Relaxed surfaces of GaSeCl (Pmn21)

Miller indices refer to the conventional cell with roughly a = 3.8 Å, b = 7.2 Å, c = 5.5 Å. A slab's termination, or an adsorbate's site, needn't be the most stable one. Unless it was free, the lattice is the bulk crystal's, which may come from another functional.

A (010) slab (4 Cl, 4 Ga and 4 Se atoms), relaxed in r2SCAN+rVV10:
12
Lattice="3.7933 0 0 0 5.4371 0 0 0 26.7401" pbc="T T F"
Cl 1.897 1.246 6.962
Se 0 4.007 8.471
Ga 1.897 2.496 8.706
Ga 0 5.22 10.568
Se 1.897 1.29 10.806
Cl 0 3.945 12.302
Cl 1.897 1.226 14.438
Se 0 4.009 15.935
Ga 1.897 2.501 16.172
Ga 0 5.214 18.034
Se 1.897 1.288 18.269
Cl 0 3.965 19.778
